Relaxed structures from a DFT study of Al on Ge's site at the 30° Shockley partial in Ge (Fd-3m)

They can include metastable forms and reference structures, such as a clean host or a free molecule. Learned potentials proposed many of the starting structures, and made any amorphous part.

The defect in the dipole's cell (AlGe575, charge -1), relaxed in r2SCAN:
576
Lattice="21.4749 -19.7064 0.976 20.3655 19.7064 -0.8394 0 0 16.0607" pbc="T T T"
Ge 12.509 9.422 -0.341
Ge 28.779 10.252 -0.287
Ge 17.23 6.148 -0.161
Ge 26.492 6.963 -0.193
Ge 26.484 9.415 -0.201
Ge 14.845 10.233 -0.218
Ge 14.884 12.704 -0.191
Ge 21.943 2.862 -0.052
Ge 17.282 3.69 -0.093
Ge 24.25 3.678 -0.087
Ge 24.19 6.127 -0.138
Ge 19.552 6.964 -0.129
Ge 19.533 9.423 -0.138
Ge 21.866 10.219 -0.142
Ge 21.849 12.683 -0.103
Ge 17.227 13.512 -0.118
Ge 24.164 13.507 -0.137
Ge 24.202 15.965 -0.072
Ge 17.282 15.975 -0.045
Ge 19.618 16.817 -0.025
Ge 19.747 -0.416 0.086
Ge 15.2 0.406 0.073
Ge 22.045 0.407 0.063
Ge 12.936 -0.43 0.153
Ge 12.969 -2.901 0.286
Ge 26.891 -2.864 0.267
Ge 29.33 -6.949 0.425
Ge 10.745 -6.303 0.46
Ge 31.665 -6.091 0.527
Ge 10.741 -3.896 0.459
Ge 31.668 -3.594 0.465
Ge 8.408 -7.023 0.586
Ge 6.139 -2.898 0.704
Ge 34.04 -2.834 0.88
Ge 6.202 -0.412 0.879
Ge 3.946 0.428 0.977
Ge 41.291 -0.42 1.108
Ge 39.008 0.42 1.172
Ge 4.232 2.886 1.203
Ge 34.262 -0.385 1.349
Ge 6.601 3.688 1.281
Ge 6.648 6.155 1.368
Ge 34.562 3.769 1.496
Ge 34.583 6.208 1.539
Ge 8.997 6.939 1.58
Ge 11.347 10.268 1.641
Ge 32.257 3.001 1.718
Ge 13.714 6.136 1.746
Ge 29.954 7.012 1.671
Ge 29.941 9.452 1.696
Ge 9.599 -0.655 1.794
Ge 11.435 2.809 1.753
Ge 13.754 3.67 1.831
Ge 27.662 6.158 1.806
Ge 16.041 6.96 1.83
Ge 16.021 9.425 1.798
Ge 25.307 10.213 1.802
Ge 18.462 2.864 1.939
Ge 25.416 2.867 1.927
Ge 20.773 3.691 1.943
Ge 27.709 3.704 1.859
Ge 20.719 6.148 1.892
Ge 23.037 6.967 1.855
Ge 23.002 9.412 1.867
Ge 18.347 10.223 1.869
Ge 18.386 12.69 1.889
Ge 25.305 12.668 1.854
Ge 20.711 13.53 1.921
Ge 30.091 -0.393 2.018
Ge 25.553 0.411 2.017
Ge 20.746 15.981 1.969
Ge 23.073 16.806 1.96
Ge 16.288 -0.419 2.134
Ge 23.253 -0.416 2.06
Ge 11.748 0.381 2.134
Ge 18.587 0.41 2.091
Ge 18.763 -16.814 2.193
Ge 21.087 -15.986 2.172
Ge 21.138 -13.527 2.247
Ge 21.069 -3.689 2.209
Ge 16.421 -2.875 2.225
Ge 23.381 -2.87 2.213
Ge 16.525 -12.686 2.306
Ge 23.464 -12.708 2.264
Ge 16.525 -10.236 2.332
Ge 23.481 -10.247 2.296
Ge 18.837 -9.418 2.292
Ge 25.81 -9.433 2.344
Ge 18.813 -6.964 2.279
Ge 25.799 -6.968 2.323
Ge 14.171 -6.165 2.346
Ge 21.126 -6.146 2.268
Ge 14.128 -3.711 2.292
Ge 28.086 -3.681 2.319
Ge 28.128 -6.147 2.404
Ge 9.579 -3.012 2.433
Ge 30.406 -2.82 2.398
Ge 32.24 0.644 2.357
Ge 30.493 -10.28 2.51
Ge 11.894 -9.46 2.457
Ge 11.88 -7.021 2.48
Ge 32.845 -6.951 2.571
Ge 7.245 -6.222 2.613
Ge 7.275 -3.782 2.657
Ge 35.195 -6.167 2.783
Ge 7.578 0.376 2.801
Ge 35.24 -3.699 2.868
Ge 37.611 -2.898 2.948
Ge 2.83 -0.428 2.977
Ge 0.546 0.416 3.039
Ge 37.894 -0.439 3.174
Ge 35.638 0.399 3.272
Ge 7.801 2.824 3.27
Ge 35.698 2.886 3.449
Ge 10.178 6.081 3.624
Ge 33.428 7.013 3.567
Ge 10.172 3.584 3.686
Ge 31.097 3.887 3.692
Ge 31.09 6.294 3.691
Ge 12.512 6.938 3.726
Ge 12.516 9.424 3.679
Ge 28.779 10.234 3.734
Ge 26.498 6.972 3.822
Ge 26.465 9.424 3.816
Ge 14.853 10.238 3.803
Ge 14.879 12.711 3.831
Ge 14.946 2.848 3.884
Ge 28.868 2.892 3.864
Ge 17.266 3.673 3.924
Ge 24.253 3.692 3.931
Ge 17.217 6.128 3.854
Ge 24.189 6.148 3.876
Ge 19.522 6.969 3.881
Ge 19.529 9.42 3.862
Al 21.845 10.234 3.868
Ge 21.861 12.687 3.903
Ge 17.221 13.512 3.899
Ge 24.16 13.528 3.87
Ge 24.235 15.979 3.935
Ge 28.905 0.421 3.998
Ge 21.951 2.866 3.96
Ge 17.27 15.975 3.982
Ge 19.608 16.807 4.001
Ge 19.796 -0.412 4.088
Ge 26.64 -0.415 4.078
Ge 15.071 0.397 4.122
Ge 22.094 0.412 4.065
Ge 22.219 -16.818 4.172
Ge 17.634 -15.979 4.226
Ge 24.559 -15.988 4.196
Ge 17.595 -3.695 4.232
Ge 24.561 -3.696 4.245
Ge 19.897 -2.868 4.204
Ge 12.765 -0.46 4.232
Ge 17.67 -13.522 4.293
Ge 24.619 -13.527 4.275
Ge 19.986 -12.702 4.265
Ge 26.959 -12.716 4.341
Ge 19.993 -10.243 4.296
Ge 15.367 -9.421 4.35
Ge 22.313 -9.426 4.3
Ge 15.345 -6.971 4.342
Ge 22.293 -6.968 4.285
Ge 24.615 -6.154 4.313
Ge 17.651 -6.148 4.288
Ge 12.968 -2.906 4.309
Ge 26.876 -2.863 4.285
Ge 13.068 -10.263 4.432
Ge 26.986 -10.245 4.366
Ge 29.335 -6.949 4.439
Ge 29.325 -9.433 4.488
Ge 10.695 -6.176 4.485
Ge 31.674 -6.096 4.538
Ge 10.681 -3.713 4.492
Ge 31.687 -3.601 4.474
Ge 8.402 -7.024 4.601
Ge 6.188 -2.918 4.708
Ge 6.403 -0.454 4.825
Ge 34.078 -2.857 4.876
Ge 4.098 0.406 4.941
Ge 32.311 0.637 4.924
Ge 41.226 -0.427 5.172
Ge 38.941 0.415 5.246
Ge 4.254 2.875 5.206
Ge 34.448 -0.423 5.254
Ge 6.616 3.678 5.277
Ge 6.657 6.148 5.372
Ge 34.585 3.777 5.477
Ge 34.591 6.214 5.548
Ge 32.29 2.99 5.598
Ge 9.003 6.938 5.59
Ge 29.95 7.018 5.739
Ge 29.941 9.455 5.737
Ge 11.345 10.27 5.657
Ge 11.403 2.791 5.784
Ge 13.703 6.124 5.767
Ge 27.656 6.161 5.825
Ge 16.034 6.952 5.842
Ge 16.02 9.419 5.83
Ge 30.265 -0.366 5.925
Ge 18.466 2.865 5.949
Ge 25.411 2.868 5.948
Ge 13.737 3.652 5.852
Ge 27.703 3.707 5.869
Ge 20.721 6.148 5.886
Ge 23.039 6.963 5.899
Ge 22.995 9.405 5.864
Ge 18.348 10.217 5.854
Ge 25.302 10.209 5.85
Ge 18.391 12.684 5.897
Ge 25.298 12.664 5.857
Ge 20.716 13.53 5.9
Ge 20.775 3.691 5.954
Ge 20.755 15.981 5.996
Ge 23.085 16.807 5.962
Ge 16.326 -0.421 6.099
Ge 23.225 -0.417 6.108
Ge 18.615 0.411 6.073
Ge 25.515 0.413 6.081
Ge 18.753 -16.817 6.218
Ge 21.078 -15.984 6.195
Ge 21.066 -3.69 6.226
Ge 16.426 -2.877 6.232
Ge 23.376 -2.871 6.231
Ge 21.133 -13.525 6.266
Ge 16.531 -12.682 6.315
Ge 23.46 -12.703 6.282
Ge 16.527 -10.233 6.347
Ge 23.481 -10.241 6.312
Ge 18.838 -9.417 6.309
Ge 18.811 -6.963 6.299
Ge 25.806 -6.96 6.337
Ge 21.124 -6.146 6.286
Ge 14.135 -3.715 6.313
Ge 28.103 -3.663 6.328
Ge 11.572 0.355 6.257
Ge 11.895 -9.464 6.443
Ge 25.812 -9.426 6.361
Ge 11.884 -7.027 6.442
Ge 14.177 -6.168 6.354
Ge 28.139 -6.135 6.414
Ge 30.437 -2.803 6.398
Ge 30.494 -10.282 6.525
Ge 32.839 -6.949 6.592
Ge 7.237 -6.229 6.632
Ge 9.546 -3.002 6.583
Ge 7.252 -3.791 6.703
Ge 35.186 -6.161 6.808
Ge 35.226 -3.69 6.904
Ge 2.899 -0.426 6.936
Ge 7.392 0.414 6.928
Ge 37.588 -2.888 6.974
Ge 0.612 0.416 7.009
Ge 37.742 -0.418 7.24
Ge 9.528 -0.649 7.258
Ge 7.764 2.846 7.306
Ge 35.441 0.448 7.357
Ge 35.655 2.915 7.473
Ge 10.167 6.084 7.644
Ge 33.432 7.012 7.58
Ge 10.153 3.59 7.708
Ge 31.156 3.701 7.69
Ge 31.138 6.164 7.696
Ge 12.505 6.938 7.742
Ge 12.508 9.422 7.697
Ge 26.492 6.963 7.841
Ge 26.483 9.415 7.832
Ge 14.845 10.233 7.819
Ge 28.779 10.252 7.755
Ge 14.884 12.704 7.84
Ge 29.073 0.446 7.949
Ge 14.967 2.855 7.895
Ge 28.867 2.894 7.872
Ge 17.281 3.69 7.935
Ge 17.229 6.148 7.865
Ge 24.19 6.126 7.896
Ge 19.552 6.964 7.89
Ge 19.533 9.424 7.87
Ge 21.866 10.219 7.881
Ge 21.848 12.683 7.905
Ge 17.227 13.512 7.9
Ge 24.164 13.507 7.882
Ge 21.943 2.862 7.974
Ge 24.25 3.678 7.955
Ge 17.282 15.975 7.986
Ge 24.202 15.965 7.953
Ge 19.619 16.816 8.013
Ge 19.747 -0.416 8.116
Ge 26.765 -0.412 8.059
Ge 15.2 0.406 8.103
Ge 22.045 0.407 8.093
Ge 22.234 -16.818 8.18
Ge 17.614 -15.982 8.246
Ge 24.572 -15.99 8.199
Ge 17.586 -3.693 8.25
Ge 19.889 -2.871 8.222
Ge 12.935 -0.43 8.183
Ge 17.66 -13.523 8.311
Ge 24.626 -13.529 8.283
Ge 19.98 -12.703 8.283
Ge 19.994 -10.244 8.312
Ge 22.314 -9.425 8.316
Ge 22.299 -6.965 8.299
Ge 17.639 -6.148 8.305
Ge 24.622 -6.148 8.327
Ge 24.568 -3.688 8.257
Ge 12.969 -2.901 8.317
Ge 26.891 -2.864 8.296
Ge 26.966 -12.724 8.35
Ge 26.987 -10.251 8.379
Ge 13.051 -10.246 8.447
Ge 15.361 -9.428 8.366
Ge 15.333 -6.977 8.36
Ge 29.324 -9.434 8.502
Ge 29.329 -6.95 8.455
Ge 10.745 -6.303 8.49
Ge 10.741 -3.897 8.49
Ge 31.669 -3.595 8.495
Ge 8.408 -7.023 8.613
Ge 31.665 -6.092 8.557
Ge 6.139 -2.898 8.732
Ge 34.041 -2.834 8.909
Ge 6.202 -0.412 8.909
Ge 3.945 0.428 9.008
Ge 41.291 -0.421 9.145
Ge 39.008 0.42 9.203
Ge 4.232 2.886 9.234
Ge 6.601 3.687 9.313
Ge 34.262 -0.385 9.379
Ge 6.647 6.154 9.399
Ge 34.563 3.769 9.525
Ge 34.584 6.207 9.569
Ge 8.996 6.939 9.61
Ge 32.258 3 9.747
Ge 29.958 7.011 9.702
Ge 29.95 9.451 9.728
Ge 11.342 10.268 9.673
Ge 9.599 -0.655 9.825
Ge 11.436 2.81 9.784
Ge 13.715 6.138 9.777
Ge 27.666 6.156 9.834
Ge 16.032 9.425 9.837
Ge 25.314 10.224 9.847
Ge 13.756 3.671 9.862
Ge 27.711 3.701 9.89
Ge 20.714 6.141 9.91
Ge 16.044 6.96 9.857
Ge 23.03 6.956 9.901
Ge 22.998 9.412 9.893
Ge 18.365 10.234 9.879
Ge 18.377 12.697 9.916
Ge 25.31 12.675 9.872
Ge 20.706 13.512 9.927
Ge 30.091 -0.393 10.047
Ge 25.555 0.406 10.05
Ge 18.461 2.865 9.967
Ge 25.421 2.859 9.959
Ge 20.774 3.684 9.971
Ge 20.751 15.973 10.007
Ge 23.074 16.804 9.987
Ge 23.253 -0.417 10.09
Ge 18.588 0.41 10.121
Ge 18.763 -16.815 10.224
Ge 21.086 -15.986 10.203
Ge 21.069 -3.69 10.239
Ge 23.381 -2.871 10.243
Ge 16.288 -0.419 10.164
Ge 11.748 0.382 10.164
Ge 21.137 -13.527 10.278
Ge 16.526 -12.686 10.336
Ge 23.464 -12.709 10.294
Ge 23.48 -10.247 10.326
Ge 18.837 -9.419 10.322
Ge 18.813 -6.964 10.309
Ge 21.126 -6.146 10.298
Ge 14.129 -3.71 10.322
Ge 28.086 -3.682 10.348
Ge 16.422 -2.875 10.255
Ge 16.527 -10.236 10.362
Ge 25.809 -9.433 10.374
Ge 25.799 -6.969 10.353
Ge 14.172 -6.165 10.377
Ge 28.128 -6.148 10.434
Ge 30.406 -2.821 10.427
Ge 32.24 0.643 10.387
Ge 30.49 -10.28 10.542
Ge 11.901 -9.46 10.489
Ge 11.882 -7.021 10.51
Ge 9.58 -3.012 10.464
Ge 32.844 -6.951 10.602
Ge 7.252 -6.22 10.641
Ge 7.275 -3.781 10.685
Ge 35.194 -6.166 10.812
Ge 7.577 0.373 10.833
Ge 35.238 -3.698 10.9
Ge 37.609 -2.898 10.977
Ge 2.829 -0.429 11.008
Ge 0.546 0.418 11.071
Ge 37.893 -0.439 11.204
Ge 35.637 0.399 11.303
Ge 7.801 2.822 11.302
Ge 35.698 2.885 11.479
Ge 33.43 7.012 11.597
Ge 10.172 3.583 11.716
Ge 31.1 3.886 11.722
Ge 10.177 6.08 11.654
Ge 31.093 6.292 11.721
Ge 12.516 9.424 11.71
Ge 12.512 6.938 11.756
Ge 26.477 9.42 11.845
Ge 14.855 10.239 11.833
Ge 28.789 10.236 11.764
Ge 14.952 2.855 11.915
Ge 28.871 2.89 11.895
Ge 17.221 6.142 11.884
Ge 24.198 6.139 11.907
Ge 19.545 6.958 11.912
Ge 26.505 6.968 11.852
Ge 19.526 9.418 11.895
Ge 21.849 10.232 11.899
Ge 14.876 12.712 11.861
Ge 21.857 12.692 11.929
Ge 17.218 13.515 11.929
Ge 24.177 13.51 11.901
Ge 28.906 0.419 12.028
Ge 21.951 2.864 11.99
Ge 17.275 3.682 11.954
Ge 24.256 3.683 11.962
Ge 17.268 15.977 12.012
Ge 24.223 15.97 11.965
Ge 19.607 16.805 12.032
Ge 19.796 -0.412 12.118
Ge 26.643 -0.421 12.109
Ge 22.095 0.409 12.095
Ge 22.219 -16.817 12.203
Ge 24.559 -15.987 12.226
Ge 19.898 -2.868 12.235
Ge 15.075 0.403 12.152
Ge 17.634 -15.979 12.257
Ge 17.671 -13.522 12.324
Ge 24.618 -13.526 12.305
Ge 19.986 -12.701 12.295
Ge 19.993 -10.243 12.326
Ge 22.313 -9.426 12.33
Ge 22.293 -6.968 12.315
Ge 24.614 -6.155 12.344
Ge 17.651 -6.148 12.318
Ge 17.596 -3.694 12.263
Ge 24.561 -3.696 12.275
Ge 12.971 -2.903 12.339
Ge 26.877 -2.867 12.315
Ge 12.768 -0.455 12.262
Ge 26.958 -12.715 12.372
Ge 26.983 -10.245 12.396
Ge 15.371 -9.421 12.38
Ge 15.346 -6.971 12.372
Ge 13.075 -10.263 12.462
Ge 29.321 -9.433 12.519
Ge 29.334 -6.949 12.469
Ge 10.698 -6.174 12.515
Ge 10.683 -3.711 12.522
Ge 31.686 -3.601 12.504
Ge 8.405 -7.022 12.631
Ge 31.673 -6.095 12.568
Ge 6.182 -2.928 12.739
Ge 34.076 -2.857 12.906
Ge 6.398 -0.461 12.855
Ge 4.096 0.406 12.972
Ge 32.311 0.638 12.954
Ge 41.227 -0.428 13.203
Ge 4.254 2.875 13.237
Ge 34.448 -0.423 13.285
Ge 38.941 0.414 13.277
Ge 6.615 3.677 13.307
Ge 6.657 6.148 13.402
Ge 34.586 3.777 13.508
Ge 32.291 2.99 13.629
Ge 34.592 6.214 13.579
Ge 9.002 6.938 13.62
Ge 11.342 10.27 13.685
Ge 11.405 2.792 13.814
Ge 13.704 6.125 13.797
Ge 29.953 7.017 13.768
Ge 29.949 9.454 13.765
Ge 13.739 3.653 13.883
Ge 27.705 3.704 13.898
Ge 20.717 6.142 13.928
Ge 27.66 6.158 13.858
Ge 16.037 6.952 13.876
Ge 23.032 6.955 13.914
Ge 16.03 9.418 13.852
Ge 22.997 9.411 13.898
Ge 18.364 10.228 13.906
Ge 25.313 10.221 13.866
Ge 18.382 12.691 13.931
Ge 25.304 12.671 13.9
Ge 30.266 -0.367 13.956
Ge 18.466 2.866 13.981
Ge 25.415 2.86 13.977
Ge 20.777 3.685 13.986
Ge 20.711 13.51 13.953
Ge 20.76 15.972 14.018
Ge 23.086 16.805 13.996
Ge 16.326 -0.42 14.13
Ge 23.225 -0.418 14.139
Ge 18.616 0.411 14.103
Ge 25.517 0.407 14.11
Ge 18.753 -16.818 14.248
Ge 21.078 -15.983 14.226
Ge 21.132 -13.524 14.297
Ge 16.531 -12.682 14.346
Ge 23.459 -12.702 14.313
Ge 23.48 -10.24 14.342
Ge 18.839 -9.417 14.34
Ge 18.811 -6.963 14.329
Ge 21.124 -6.147 14.317
Ge 14.136 -3.713 14.343
Ge 21.066 -3.691 14.257
Ge 16.427 -2.876 14.262
Ge 23.377 -2.872 14.261
Ge 11.573 0.356 14.287
Ge 16.528 -10.233 14.378
Ge 25.811 -9.426 14.392
Ge 25.806 -6.96 14.367
Ge 14.178 -6.167 14.385
Ge 28.139 -6.135 14.445
Ge 28.103 -3.664 14.36
Ge 30.437 -2.803 14.429
Ge 11.901 -9.464 14.471
Ge 11.886 -7.027 14.473
Ge 30.491 -10.282 14.553
Ge 32.838 -6.949 14.621
Ge 9.547 -3.001 14.613
Ge 7.244 -6.226 14.664
Ge 7.252 -3.789 14.735
Ge 35.185 -6.16 14.839
Ge 35.224 -3.689 14.934
Ge 37.586 -2.888 15.005
Ge 2.898 -0.426 14.966
Ge 0.613 0.419 15.037
Ge 7.39 0.411 14.957
Ge 9.528 -0.648 15.288
Ge 37.741 -0.418 15.27
Ge 7.763 2.844 15.335
Ge 35.44 0.448 15.387
Ge 35.655 2.915 15.504
Ge 33.432 7.013 15.611
Ge 10.153 3.589 15.738
Ge 31.156 3.701 15.72
Ge 10.167 6.084 15.673
Ge 31.138 6.165 15.728
Ge 12.505 6.938 15.772
Ge 14.967 2.855 15.927
Ge 28.867 2.894 15.904
Ge 29.073 0.447 15.98
Ge 26.766 -0.412 16.09
Ge 22.235 -16.816 16.209
Ge 24.573 -15.989 16.23
Ge 17.614 -15.982 16.277
Ge 17.661 -13.523 16.341
Ge 24.626 -13.528 16.313
Ge 19.979 -12.703 16.314
Ge 19.994 -10.243 16.343
Ge 22.314 -9.424 16.347
Ge 22.299 -6.965 16.33
Ge 17.639 -6.148 16.335
Ge 17.586 -3.693 16.28
Ge 24.568 -3.688 16.288
Ge 19.889 -2.871 16.252
Ge 26.966 -12.723 16.381
Ge 26.987 -10.25 16.409
Ge 15.361 -9.428 16.397
Ge 15.334 -6.977 16.39
Ge 24.622 -6.148 16.358
Ge 13.051 -10.246 16.479
Ge 29.324 -9.434 16.532
